Relaxed structures: SiSSe

Sheets with different numbers of (100) layers were taken from layered SiSSe, stacked as in the bulk. Indices refer to the conventional cell of the ordered crystal (P21/c). Each sheet stands free in vacuum, and its atoms and in-plane lattice relaxed.

SiSSe (P21/c), relaxed in rVV10 (our DFT code):
{"group": "P2_1/c", "cell": {"a": 6.674, "b": 7.696, "c": 6.25, "beta": 108.76}, "sites": [["S", "4e", 0.2104, 0.6168, 0.5134], ["Se", "4e", 0.2757, 0.1255, 0.5195], ["Si", "4e", 0.131, 0.1312, 0.1286]]}

A sheet of SiSSe (P21/c), 1 layer, relaxed in HSE06+D3 (VASP):
12
Lattice="6.2219 0 0 0 7.7504 0 0 0 16.4875" pbc="T T F"
Se 0.571 4.925 6.504
Se 3.682 6.7 6.504
S 0.346 0.888 6.935
S 3.457 2.987 6.935
Si 2.656 4.902 7.43
Si 5.767 6.723 7.43
Si 0.455 1.027 9.058
Si 3.566 2.848 9.058
S 2.765 4.763 9.553
S 5.876 6.862 9.553
Se 2.54 1.05 9.983
Se 5.651 2.825 9.983

A sheet of SiSSe (P21/c), 1 layer, relaxed in rVV10 (our DFT code):
12
Lattice="6.2772 0 0 0 7.6288 0 0 0 16.4875" pbc="T T F"
Se 0.523 4.774 6.461
Se 3.662 6.669 6.461
S 0.382 0.911 6.931
S 3.521 2.903 6.931
Si 2.643 4.824 7.398
Si 5.781 6.619 7.398
Si 0.496 1.01 9.09
Si 3.634 2.805 9.09
S 2.756 4.726 9.557
S 5.895 6.717 9.557
Se 2.616 0.959 10.027
Se 5.754 2.855 10.027

A sheet of SiSSe (P21/c), 1 layer, relaxed in r2SCAN+D3(BJ) (our DFT code):
12
Lattice="6.2032 0 0 0 7.633 0 0 0 16.4875" pbc="T T F"
Se 0.532 4.808 6.508
Se 3.633 6.642 6.508
S 0.359 0.894 6.932
S 3.46 2.922 6.932
Si 2.622 4.828 7.426
Si 5.724 6.622 7.426
Si 0.479 1.011 9.062
Si 3.581 2.805 9.062
S 2.743 4.711 9.556
S 5.844 6.739 9.556
Se 2.57 0.991 9.98
Se 5.671 2.825 9.98

A sheet of SiSSe (P21/c), 2 layers, relaxed in HSE06+D3 (VASP):
24
Lattice="6.2054 0 0 0 7.7956 0 0 0 22.8082" pbc="T T F"
Se 0.546 4.954 6.424
Se 3.648 6.739 6.424
S 0.332 0.877 6.824
S 3.434 3.021 6.824
Si 2.634 4.931 7.34
Si 5.736 6.763 7.34
Si 0.458 1.028 8.945
Si 3.56 2.869 8.945
S 2.76 4.778 9.461
S 5.863 6.915 9.461
Se 2.549 1.057 9.854
Se 5.652 2.841 9.854
Se 4.622 4.955 12.954
Se 1.52 6.738 12.954
S 4.412 0.88 13.347
S 1.309 3.017 13.347
Si 0.508 4.926 13.863
Si 3.611 6.767 13.863
Si 4.538 1.033 15.468
Si 1.435 2.865 15.468
S 0.634 4.775 15.984
S 3.737 6.919 15.984
Se 0.42 1.056 16.384
Se 3.523 2.841 16.384

A sheet of SiSSe (P21/c), 2 layers, relaxed in rVV10 (our DFT code):
24
Lattice="6.2609 0 0 0 7.6664 0 0 0 22.8082" pbc="T T F"
Se 0.508 4.795 6.461
Se 3.639 6.705 6.461
S 0.385 0.899 6.905
S 3.515 2.934 6.905
Si 2.631 4.849 7.39
Si 5.761 6.651 7.39
Si 0.52 1.004 9.063
Si 3.65 2.829 9.063
S 2.767 4.743 9.55
S 5.898 6.756 9.55
Se 2.65 0.965 9.985
Se 5.781 2.868 9.985
Se 4.585 4.798 12.823
Se 1.455 6.701 12.823
S 4.468 0.91 13.259
S 1.338 2.923 13.259
Si 0.455 4.837 13.746
Si 3.585 6.662 13.746
Si 4.605 1.016 15.418
Si 1.474 2.818 15.418
S 0.59 4.732 15.903
S 3.72 6.768 15.903
Se 0.466 0.962 16.347
Se 3.597 2.872 16.347

A sheet of SiSSe (P21/c), 2 layers, relaxed in r2SCAN+D3(BJ) (our DFT code):
24
Lattice="6.1879 0 0 0 7.6489 0 0 0 22.8082" pbc="T T F"
Se 0.522 4.814 6.497
Se 3.616 6.66 6.497
S 0.365 0.885 6.904
S 3.459 2.939 6.904
Si 2.614 4.838 7.409
Si 5.707 6.635 7.409
Si 0.499 1.005 9.033
Si 3.593 2.819 9.033
S 2.749 4.718 9.539
S 5.843 6.756 9.539
Se 2.595 0.993 9.938
Se 5.689 2.831 9.938
Se 4.556 4.817 12.87
Se 1.462 6.656 12.87
S 4.403 0.893 13.269
S 1.309 2.931 13.269
Si 0.464 4.83 13.776
Si 3.558 6.643 13.776
Si 4.538 1.014 15.399
Si 1.444 2.81 15.399
S 0.599 4.71 15.904
S 3.693 6.764 15.904
Se 0.441 0.989 16.311
Se 3.535 2.835 16.311

A sheet of SiSSe (P21/c), 3 layers, relaxed in rVV10 (our DFT code):
36
Lattice="6.2557 0 0 0 7.6835 0 0 0 29.129" pbc="T T F"
Se 0.496 4.807 6.475
Se 3.624 6.718 6.475
S 0.373 0.897 6.912
S 3.501 2.945 6.912
Si 2.619 4.859 7.401
Si 5.747 6.666 7.401
Si 0.513 1.006 9.069
Si 3.641 2.836 9.069
S 2.76 4.75 9.561
S 5.887 6.775 9.561
Se 2.644 0.969 9.989
Se 5.772 2.873 9.989
Se 4.575 4.804 12.821
Se 1.447 6.721 12.821
S 4.472 0.898 13.235
S 1.344 2.943 13.235
Si 0.452 4.85 13.736
Si 3.579 6.675 13.736
Si 4.624 1.009 15.393
Si 1.496 2.833 15.393
S 0.604 4.74 15.894
S 3.732 6.785 15.894
Se 0.501 0.963 16.308
Se 3.629 2.879 16.308
Se 2.432 4.811 19.14
Se 5.56 6.715 19.14
S 2.316 0.909 19.568
S 5.444 2.933 19.568
Si 4.563 4.848 20.06
Si 1.435 6.678 20.06
Si 2.457 1.017 21.728
Si 5.585 2.824 21.728
S 4.703 4.739 22.217
S 1.575 6.786 22.217
Se 4.58 0.966 22.654
Se 1.452 2.876 22.654

A sheet of SiSSe (P21/c), 3 layers, relaxed in r2SCAN+D3(BJ) (our DFT code):
36
Lattice="6.1818 0 0 0 7.6593 0 0 0 29.129" pbc="T T F"
Se 0.509 4.821 6.506
Se 3.6 6.668 6.506
S 0.354 0.884 6.908
S 3.445 2.946 6.908
Si 2.601 4.845 7.416
Si 5.692 6.644 7.416
Si 0.493 1.006 9.036
Si 3.584 2.824 9.036
S 2.74 4.722 9.546
S 5.831 6.767 9.546
Se 2.59 0.995 9.94
Se 5.681 2.835 9.94
Se 4.547 4.82 12.86
Se 1.456 6.669 12.86
S 4.406 0.884 13.242
S 1.315 2.946 13.242
Si 0.463 4.838 13.759
Si 3.554 6.651 13.759
Si 4.553 1.008 15.37
Si 1.462 2.822 15.37
S 0.61 4.713 15.887
S 3.701 6.776 15.887
Se 0.469 0.99 16.269
Se 3.56 2.84 16.269
Se 2.426 4.825 19.189
Se 5.517 6.664 19.189
S 2.275 0.892 19.583
S 5.366 2.937 19.583
Si 4.523 4.836 20.093
Si 1.432 6.653 20.093
Si 2.415 1.015 21.713
Si 5.506 2.815 21.713
S 4.661 4.713 22.221
S 1.571 6.776 22.221
Se 4.506 0.991 22.623
Se 1.415 2.839 22.623
